Relaxed surfaces of LaScO3 (Pnma)

Miller indices refer to the conventional cell with roughly a = 5.8 Å, b = 8.1 Å, c = 5.7 Å. A slab's termination, or an adsorbate's site, needn't be the most stable one. Unless it was free, the lattice is the bulk crystal's, which may come from another functional.

A (100) slab (8 La, 24 O and 8 Sc atoms), relaxed in r2SCAN:
40
Lattice="5.6787 0 0 0 8.0965 0 0 0 26.6994" pbc="T T F"
O 0.935 4.169 8.13
O 0.935 7.976 8.13
O 3.38 6.072 8.747
La 0.147 2.024 8.827
O 2.483 2.024 9.144
Sc 2.707 4.152 9.075
Sc 2.707 7.993 9.075
La 0.003 6.072 9.153
O 4.516 0.393 10.152
O 4.516 3.656 10.152
O 1.76 4.463 10.793
O 1.76 7.682 10.793
La 2.978 2.024 11.606
O 5.147 6.072 11.698
Sc 0.005 4.072 11.867
Sc 0.005 8.073 11.867
O 0.565 2.024 11.974
La 2.82 6.072 12.245
O 4.029 0.406 13.079
O 4.029 3.642 13.079
O 1.19 4.454 13.621
O 1.19 7.691 13.621
La 5.659 2.024 14.455
O 3.404 6.072 14.725
Sc 2.844 0.024 14.833
Sc 2.844 4.024 14.833
O 2.308 2.024 15.002
La 0.138 6.072 15.094
O 4.6 0.415 15.906
O 4.6 3.634 15.906
O 1.676 4.441 16.547
O 1.676 7.704 16.547
La 2.842 2.024 17.546
Sc 5.547 0.104 17.625
Sc 5.547 3.944 17.625
O 5.322 6.072 17.555
La 2.986 6.072 17.872
O 0.541 2.024 17.952
O 3.775 0.121 18.57
O 3.775 3.928 18.57

A (121) slab (16 La, 48 O and 16 Sc atoms), relaxed in r2SCAN:
80
Lattice="8.114 0 0 -0.1654 11.4614 0 0 0 26.724" pbc="T T F"
O 3.953 1.913 8.122
O 7.962 3.713 8.201
O 4.088 7.699 8.196
O 7.905 9.494 8.166
O 2.054 5.497 8.637
La 5.989 2.885 9.02
La 2.058 2.999 8.954
Sc 4.122 0.178 9.125
Sc 0.084 5.512 9.118
Sc 3.976 5.925 9.141
La 2.093 8.594 9.114
O 2.02 10.981 9.137
Sc -0.086 11.222 9.096
O 6.234 0.475 9.176
La 6.146 8.419 9.188
O 6.099 5.787 9.369
O 0.254 7.416 10.108
O 3.886 4.028 10.167
O 4.426 9.798 10.204
O 0.631 1.588 10.286
O 3.536 6.943 10.785
O 3.894 1.083 10.891
O 0.32 4.606 10.881
O 7.759 10.315 10.857
O 6.181 2.762 11.402
La 1.925 0.071 11.828
La 6.089 0.124 11.78
Sc 0.095 2.814 11.928
Sc 4.163 2.893 11.935
O 6.093 8.001 11.852
Sc -0.001 8.525 11.912
Sc 4.07 8.622 11.903
O 2.017 9.121 11.932
La 6.346 5.624 11.982
La 2.186 5.566 12.122
O 2.134 2.954 12.446
O 4.423 4.68 13.004
O 7.92 1.095 13.062
O 0.39 6.821 13.062
O 4.588 10.203 13.175
O 7.665 4.084 13.549
O 4.499 1.732 13.662
O 3.75 7.466 13.662
O 7.831 9.607 13.72
O 2.006 11.334 14.277
La 1.954 8.722 14.602
La 5.908 8.663 14.742
Sc 4.21 0.012 14.796
O 2.123 5.166 14.792
Sc 0.07 5.666 14.821
Sc 4.141 5.763 14.812
Sc -0.023 11.394 14.789
La 6.33 2.703 14.944
La 2.38 2.755 14.896
O 6.16 6.286 14.872
O 6.238 0.064 15.322
O 0.411 1.743 15.833
O 3.82 9.682 15.843
O 4.494 3.972 15.867
O 0.603 7.344 15.939
O 3.674 1.238 16.438
O 7.828 4.489 16.52
O 3.886 6.871 16.616
O 0.253 10.26 16.557
O 6.155 8.501 17.355
O 6.186 2.351 17.548
La 6.108 5.868 17.536
Sc 0.183 2.648 17.599
Sc 4.225 3.065 17.628
O 2.12 3.306 17.587
La 2.047 5.694 17.61
Sc 0.164 8.363 17.583
Sc 4.056 8.776 17.606
La 6.265 11.403 17.704
La 2.081 11.288 17.77
O 2.086 8.791 18.087
O 0.052 6.588 18.528
O 4.292 10.574 18.523
O 0.352 0.913 18.602
O 4.349 4.793 18.558

A (001) slab (8 La, 24 O and 8 Sc atoms), relaxed in r2SCAN:
40
Lattice="5.7957 0 0 0 8.0965 0 0 0 26.4777" pbc="T T F"
O 3.779 4.118 8.142
O 3.779 8.027 8.142
O 0.319 2.024 8.437
La 2.73 2.024 8.767
La 2.755 6.072 8.937
Sc 5.595 0.078 9.009
Sc 5.595 3.97 9.009
O 0.219 6.072 9.132
O 1.69 0.314 10.165
O 1.69 3.734 10.165
O 4.745 0.355 10.77
O 4.745 3.694 10.77
O 3.193 6.072 11.206
La 0.32 2.024 11.776
Sc 2.948 4.057 11.803
La 5.648 6.072 11.839
Sc 2.948 8.088 11.803
O 2.767 2.024 12.353
O 1.274 4.523 13.003
O 1.274 7.622 13.003
O 4.172 4.523 13.475
O 4.172 7.622 13.475
O 5.665 2.024 14.124
La 2.75 6.072 14.639
La 3.218 2.024 14.702
Sc 0.05 4.057 14.674
Sc 0.05 8.088 14.674
O 0.295 6.072 15.271
O 1.847 0.355 15.708
O 1.847 3.694 15.708
O 4.588 0.314 16.313
O 4.588 3.734 16.313
O 3.117 6.072 17.345
Sc 2.697 0.078 17.469
Sc 2.697 3.97 17.469
La 5.653 6.072 17.541
La 5.628 2.024 17.71
O 3.217 2.024 18.04
O 0.881 4.118 18.336
O 0.881 8.027 18.336

A (101) slab (12 La, 36 O and 12 Sc atoms), relaxed in r2SCAN:
60
Lattice="8.0965 0 0 0 8.114 0 0 0 27.8074" pbc="T T F"
O 0.575 7.823 7.849
O 3.474 7.823 7.849
La 2.024 1.543 8.137
La 2.024 6.162 8.235
O 2.024 3.856 8.909
O 0.093 1.909 9.587
O 3.955 1.909 9.587
Sc 4.127 7.968 9.786
Sc 8.018 7.968 9.786
Sc 0.047 3.848 9.981
Sc 4.001 3.848 9.981
O 0.332 5.887 10.135
O 3.716 5.887 10.135
O 6.072 7.719 10.074
O 2.024 8.089 10.196
O 6.072 3.962 10.338
La 6.072 1.805 11.7
La 6.072 5.986 11.715
O 4.239 0.331 11.917
O 7.906 0.331 11.917
O 0.537 3.614 11.879
O 3.511 3.614 11.879
La 2.024 1.586 11.982
La 2.024 5.807 12.027
O 6.072 3.333 13.549
O 4.448 5.911 13.458
O 7.696 5.911 13.458
O 2.024 7.625 13.556
Sc 0 3.892 13.904
Sc 4.048 3.892 13.904
Sc 0 7.949 13.904
Sc 4.048 7.949 13.904
O 6.072 0.158 14.252
O 0.4 1.872 14.349
O 3.648 1.872 14.349
O 2.024 4.45 14.258
La 6.072 1.976 15.78
La 6.072 6.197 15.825
O 4.585 4.169 15.929
O 7.56 4.169 15.929
O 0.191 7.452 15.891
O 3.857 7.452 15.891
La 2.024 1.797 16.092
La 2.024 5.979 16.107
O 2.024 3.821 17.469
O 6.072 7.808 17.612
O 2.024 0.064 17.734
O 4.381 1.896 17.672
O 7.764 1.896 17.672
Sc 4.095 3.935 17.827
Sc 8.05 3.935 17.827
Sc 0.079 7.93 18.021
Sc 3.97 7.93 18.021
O 4.141 5.874 18.221
O 8.003 5.874 18.221
O 6.072 3.927 18.898
La 6.072 1.621 19.573
La 6.072 6.24 19.67
O 4.623 8.074 19.958
O 7.522 8.074 19.958
